Relaxed structures: Fm-3m BaF2(110) on I4/mmm Ba2ZrO4(110)

3 cells of BaF2(110) on 2 of Ba2ZrO4(110), with [001] along [1-10]; the film is strained by +2.9% and −3.9% in the plane and +0.8% along its normal. The learned potential PET-MAD placed the film on the substrate, for up to three pairs of terminations. DFT then relaxed up to 6 Å on each side of the interface, with the rest of the substrate held and the rest of the film rigid, and the same atoms of each slab alone.

The interface (55 Ba, 54 F, 56 O and 14 Zr atoms), relaxed in r2SCAN+rVV10:
179
Lattice="5.9137 0 0 0 13.4309 0 0 0 53.76" pbc="T T F"
O 3.986 0.004 7.284
O 1.029 6.72 7.284
Zr 5.638 0.001 8.326
O 0.184 2.02 8.317
O 3.141 4.7 8.305
Zr 2.681 6.717 8.326
O 3.141 8.736 8.317
O 0.185 11.415 8.305
Ba 2.83 2.055 8.364
Ba 5.787 4.666 8.36
Ba 5.787 8.771 8.364
Ba 2.83 11.381 8.36
O 1.611 0 9.705
O 4.568 6.716 9.705
O 1.638 6.713 10.002
O 4.595 13.429 10.002
Zr 2.928 0 11.277
Ba 0.01 1.976 11.322
O 2.961 2.127 11.27
O 5.911 4.588 11.269
Ba 2.972 4.741 11.323
Zr 5.885 6.715 11.277
Ba 2.967 8.691 11.322
O 0.004 8.842 11.27
O 2.954 11.304 11.269
Ba 0.015 11.457 11.323
O 1.478 0 12.786
O 4.435 0 12.786
O 1.478 6.715 12.786
O 4.435 6.715 12.786
Zr 0 0 14.265
Ba 2.957 1.982 14.265
O 0 2.119 14.265
O 2.957 4.597 14.265
Ba 0 4.733 14.265
Zr 2.957 6.715 14.265
Ba 0 8.698 14.265
O 2.957 8.834 14.265
O 0 11.312 14.265
Ba 2.957 11.448 14.265
O 1.478 0 15.743
O 4.435 0 15.743
O 1.478 6.715 15.743
O 4.435 6.715 15.743
Zr 2.957 0 17.222
Ba 0 1.982 17.222
O 2.957 2.119 17.222
O 0 4.597 17.222
Ba 2.957 4.733 17.222
Zr 0 6.715 17.222
Ba 2.957 8.698 17.222
O 0 8.834 17.222
O 2.957 11.312 17.222
Ba 0 11.448 17.222
O 1.478 0 18.7
O 4.435 0 18.7
O 1.478 6.715 18.7
O 4.435 6.715 18.7
Zr 0 0 20.179
Ba 2.957 1.982 20.179
O 0 2.119 20.179
O 2.957 4.597 20.179
Ba 0 4.733 20.179
Zr 2.957 6.715 20.179
Ba 0 8.698 20.179
O 2.957 8.834 20.179
O 0 11.312 20.179
Ba 2.957 11.448 20.179
O 1.478 0 21.657
O 4.435 0 21.657
O 1.478 6.715 21.657
O 4.435 6.715 21.657
Ba 5.91 1.989 23.116
O 0.008 4.57 23.097
Ba 2.965 4.742 23.135
Zr 5.911 6.696 23.131
Ba 2.967 8.68 23.118
Ba 0.001 11.444 23.116
O 2.968 2.079 23.221
O 5.897 8.851 23.151
O 2.947 11.321 23.151
Zr 2.936 13.396 23.166
O 1.584 6.718 24.451
O 4.474 13.411 24.634
O 4.553 6.665 24.685
O 1.541 13.417 24.732
O 2.887 4.582 25.848
O 3.086 8.804 25.812
Ba 2.887 2.004 26.011
Ba 5.853 8.754 25.959
Zr 5.805 0.011 26.138
Ba 5.912 4.773 26.071
Zr 2.845 6.716 26.071
O 0.136 2.105 26.209
Ba 2.867 11.33 26.278
O 0.152 11.379 26.251
O 1.208 6.802 27.163
O 4.469 0.066 27.647
F 4.247 6.38 27.637
F 1.452 0.086 27.837
F 4.435 9.377 28.904
F 1.416 9.523 28.863
Ba 5.816 2.1 28.992
Ba 5.77 11.545 29.088
F 0.606 4.583 29.239
Ba 0.051 7.265 29.256
F 5.701 0.222 30.654
F 4.177 2.608 30.911
F 1.443 2.437 31.109
Ba 2.682 4.723 31.102
Ba 2.856 9.209 31.078
Ba 2.851 0.201 31.159
F 4.232 6.871 31.171
F 1.447 11.404 31.185
F 4.216 11.369 31.189
F 1.441 6.981 31.365
Ba 5.727 2.421 33.23
F 1.353 0.248 33.313
F 4.238 0.247 33.33
F 1.267 4.665 33.282
F 4.224 4.658 33.269
F 1.291 9.194 33.3
F 4.293 9.184 33.315
Ba 5.768 11.454 33.297
Ba 5.708 6.936 33.372
Ba 2.77 0.222 35.506
F 1.305 2.459 35.506
F 4.235 2.461 35.506
Ba 2.77 4.699 35.506
F 1.305 6.936 35.506
F 4.235 6.938 35.506
Ba 2.77 9.176 35.506
F 1.305 11.413 35.506
F 4.235 11.415 35.506
F 1.278 0.223 37.7
F 4.261 0.221 37.699
Ba 5.727 2.461 37.699
F 1.278 4.7 37.7
F 4.261 4.698 37.699
Ba 5.727 6.937 37.699
F 1.278 9.177 37.7
F 4.261 9.175 37.699
Ba 5.727 11.414 37.699
Ba 2.77 0.222 39.893
F 1.305 2.459 39.893
F 4.235 2.461 39.893
Ba 2.77 4.699 39.893
F 1.305 6.936 39.893
F 4.235 6.938 39.893
Ba 2.77 9.176 39.893
F 1.305 11.413 39.893
F 4.235 11.415 39.893
F 1.286 0.22 42.105
F 4.258 0.219 42.103
Ba 5.728 2.46 42.075
F 1.286 4.697 42.105
F 4.258 4.696 42.103
Ba 5.728 6.937 42.075
F 1.286 9.174 42.105
F 4.258 9.173 42.103
Ba 5.728 11.414 42.075
F 1.291 2.456 44.293
F 4.251 2.457 44.294
F 1.291 6.933 44.293
F 4.251 6.934 44.294
F 1.291 11.41 44.293
F 4.251 11.411 44.294
Ba 2.771 0.218 44.351
Ba 2.771 4.694 44.351
Ba 2.771 9.171 44.351
F 1.19 0.214 46.429
F 4.354 0.213 46.427
Ba 5.727 2.452 46.364
F 1.19 4.691 46.429
F 4.354 4.69 46.427
Ba 5.727 6.929 46.364
F 1.19 9.168 46.429
F 4.354 9.167 46.427
Ba 5.727 11.406 46.364

The strained slab of Fm-3m BaF2(110) alone (27 Ba and 54 F atoms), relaxed in r2SCAN+rVV10:
81
Lattice="5.9137 0 0 0 13.4309 0 0 0 30.72" pbc="T T F"
F 1.193 0.219 6.641
F 4.331 0.218 6.642
F 1.192 4.695 6.642
F 4.332 4.695 6.643
F 1.191 9.173 6.642
F 4.333 9.172 6.643
Ba 5.719 2.457 6.693
Ba 5.718 6.933 6.693
Ba 5.719 11.411 6.693
Ba 2.762 0.22 8.72
Ba 2.761 4.697 8.72
Ba 2.762 9.174 8.72
F 1.282 2.458 8.773
F 4.242 2.458 8.772
F 1.282 6.935 8.772
F 4.241 6.935 8.773
F 1.282 11.412 8.773
F 4.242 11.412 8.772
F 1.274 0.222 10.966
F 4.249 0.222 10.966
Ba 5.718 2.46 10.988
F 1.274 4.699 10.966
F 4.249 4.699 10.966
Ba 5.718 6.938 10.988
F 1.274 9.175 10.965
F 4.249 9.176 10.966
Ba 5.718 11.414 10.988
Ba 2.762 0.224 13.169
F 1.296 2.461 13.169
F 4.226 2.463 13.169
Ba 2.762 4.7 13.169
F 1.296 6.938 13.169
F 4.226 6.94 13.169
Ba 2.762 9.177 13.169
F 1.296 11.415 13.169
F 4.226 11.417 13.169
F 1.27 0.225 15.363
F 4.253 0.222 15.362
Ba 5.718 2.462 15.362
F 1.27 4.701 15.363
F 4.253 4.699 15.362
Ba 5.718 6.939 15.362
F 1.27 9.178 15.363
F 4.253 9.176 15.362
Ba 5.718 11.416 15.362
Ba 2.762 0.224 17.556
F 1.296 2.461 17.556
F 4.226 2.463 17.556
Ba 2.762 4.7 17.556
F 1.296 6.938 17.556
F 4.226 6.94 17.556
Ba 2.762 9.177 17.556
F 1.296 11.415 17.556
F 4.226 11.417 17.556
Ba 5.719 2.461 19.739
Ba 5.719 6.938 19.739
Ba 5.719 11.415 19.739
F 1.278 0.222 19.768
F 4.25 0.221 19.767
F 1.278 4.699 19.768
F 4.25 4.698 19.767
F 1.278 9.176 19.768
F 4.25 9.175 19.767
Ba 2.762 0.219 22.015
F 1.282 2.458 21.956
F 4.242 2.458 21.957
Ba 2.762 4.696 22.015
F 1.282 6.935 21.956
F 4.242 6.935 21.957
Ba 2.762 9.173 22.015
F 1.282 11.412 21.956
F 4.242 11.412 21.957
Ba 5.718 2.453 24.027
Ba 5.718 6.93 24.027
Ba 5.718 11.407 24.027
F 1.181 0.216 24.092
F 4.345 0.215 24.09
F 1.181 4.693 24.092
F 4.345 4.692 24.09
F 1.181 9.17 24.092
F 4.345 9.168 24.09
